Relaxed structures from a DFT study of the aqueous equilibrium [Cu(H2O)4]⁺ + CN⁻ ⇌ [Cu(CN)(H2O)3] + H2O; ligand, in any protonation state: cyanide

They can include metastable forms and fragments. Learned potentials proposed many of the starting structures.

A dissolved species (1 C, 1 Cu, 2 H, 1 N and 1 O atoms, singlet), relaxed in B3LYP-D4 in a continuum of water:
6
pbc="F F F"
Cu -0.169 0.003 0.267
C -1.536 -0.295 1.493
N -2.397 -0.483 2.263
O 1.281 0.342 -0.969
H 1.758 -0.439 -1.299
H 1.064 0.872 -1.756

A dissolved species (1 C, 1 Cu, 4 H, 1 N and 2 O atoms, singlet), relaxed in B3LYP-D4 in a continuum of water:
9
pbc="F F F"
Cu -0.369 -0.028 -0.469
C -1.379 -0.548 -1.957
N -2.007 -0.88 -2.89
O 0.094 1.602 0.727
O 0.958 -1.159 0.785
H 1.79 -0.711 1.008
H 0.22 1.401 1.669
H 1.224 -2.02 0.424
H -0.531 2.343 0.703

A dissolved species (1 C, 1 Cu, 6 H, 1 N and 3 O atoms, singlet), relaxed in B3LYP-D4 in a continuum of water:
12
pbc="F F F"
Cu -0.154 -0.567 0.19
C -0.649 -2.297 0.743
N -0.958 -3.376 1.088
O -0.623 0.418 -1.743
O -0.694 1.36 1.139
O 1.887 0.255 -0.037
H 2.586 -0.382 0.177
H -1.08 -0.163 -2.371
H -1.237 1.253 1.937
H 2.057 0.507 -0.959
H -1.233 1.16 -1.606
H 0.098 1.832 1.442

A dissolved species (1 C, 1 Cu, 4 H, 1 N and 2 O atoms, singlet), relaxed in B3LYP-D4 in a continuum of water:
9
pbc="F F F"
Cu -0.054 0.116 -0.583
C -0.109 0.735 -2.348
N -0.139 1.126 -3.453
O -0.569 -1.542 0.574
O 0.659 0.979 1.235
H -0.76 -2.359 0.086
H 0.085 -1.79 1.247
H 0.116 0.794 2.018
H 0.771 1.942 1.224

A dissolved species with 12 outer waters (1 C, 1 Cu, 30 H, 1 N and 15 O atoms, singlet), relaxed in B3LYP-D4 in a continuum of water:
48
pbc="F F F"
Cu 0.178 0.543 0.645
C -0.253 -1.077 1.498
N -0.559 -2.115 1.956
O -0.414 0.585 -1.518
O -0.804 2.468 1.143
O 2.03 1.588 0.462
H 2.765 0.922 0.428
H -1.163 -0.053 -1.596
H -1.643 2.263 1.624
H 2.108 2.111 -0.378
H -0.82 1.473 -1.645
H -0.186 2.918 1.762
O 2.209 2.916 -1.903
H 2.121 2.117 -2.48
H 3.102 3.254 -2.071
O 1.434 3.298 2.531
H 1.831 2.729 1.828
H 1.779 4.188 2.363
O -1.637 3.035 -1.35
H -1.438 3.884 -1.77
H -1.277 3.075 -0.431
O -3.792 1.322 -0.662
H -3.159 1.985 -1.008
H -3.437 0.461 -0.979
O 1.739 0.537 -3.166
H 1.451 0.568 -4.091
H 0.907 0.45 -2.636
O -2.618 -1.045 -1.588
H -2.924 -1.374 -2.447
H -2.642 -1.825 -0.975
O -3.231 1.613 2.007
H -3.514 1.478 1.066
H -3.857 2.259 2.368
O 3.904 -0.359 0.239
H 4.256 -0.663 1.088
H 3.307 -1.089 -0.071
O 2.106 -2.205 -0.672
H 1.293 -1.817 -0.309
H 2.186 -3.082 -0.221
O -2.611 -3.149 0.151
H -3.451 -3.24 0.626
H -1.968 -2.855 0.831
O 2.335 -4.656 0.549
H 1.593 -4.743 1.2
H 3.143 -4.71 1.083
O 0.229 -4.778 2.307
H -0.485 -5.345 1.977
H -0.123 -3.857 2.233

A dissolved species with 12 outer waters (1 C, 1 Cu, 28 H, 1 N and 14 O atoms, singlet), relaxed in B3LYP-D4 in a continuum of water:
45
pbc="F F F"
Cu 0.64 -0.515 -0.188
C -0.445 -1.406 -1.425
N -1.19 -1.918 -2.173
O -0.14 1.102 0.985
O 2.485 -0.437 0.652
H 2.98 0.422 0.522
H -0.103 0.906 1.957
H 3.077 -1.178 0.35
H -1.098 1.248 0.767
O 0.002 0.453 3.622
H 0.806 -0.121 3.614
H 0.232 1.203 4.192
O 2.232 -1.131 3.271
H 2.371 -0.804 2.344
H 2.981 -0.783 3.779
O -4.963 0.488 -3.452
H -4.718 -0.132 -4.186
H -4.583 1.343 -3.708
O 3.686 1.918 0.304
H 4.232 2.165 1.066
H 2.888 2.514 0.347
O -3.719 -0.497 -1.209
H -2.939 -0.982 -1.537
H -4.156 -0.136 -2.02
O -2.83 -3.193 -4.029
H -2.258 -3.738 -4.591
H -2.219 -2.758 -3.382
O 1.382 3.304 0.343
H 0.789 2.556 0.595
H 1.3 3.958 1.074
O 2.88 -3.711 2.398
H 2.645 -2.857 2.831
H 3.511 -4.135 2.999
O -2.713 1.537 0.29
H -3.304 1.639 1.051
H -3.101 0.794 -0.244
O -4.309 -1.341 -5.375
H -3.733 -2.013 -4.927
H -3.76 -0.967 -6.08
O 3.872 -2.662 0.059
H 4.837 -2.586 0.105
H 3.608 -3.124 0.894
O 1.192 5.198 2.391
H 1.356 4.81 3.265
H 0.297 5.567 2.457
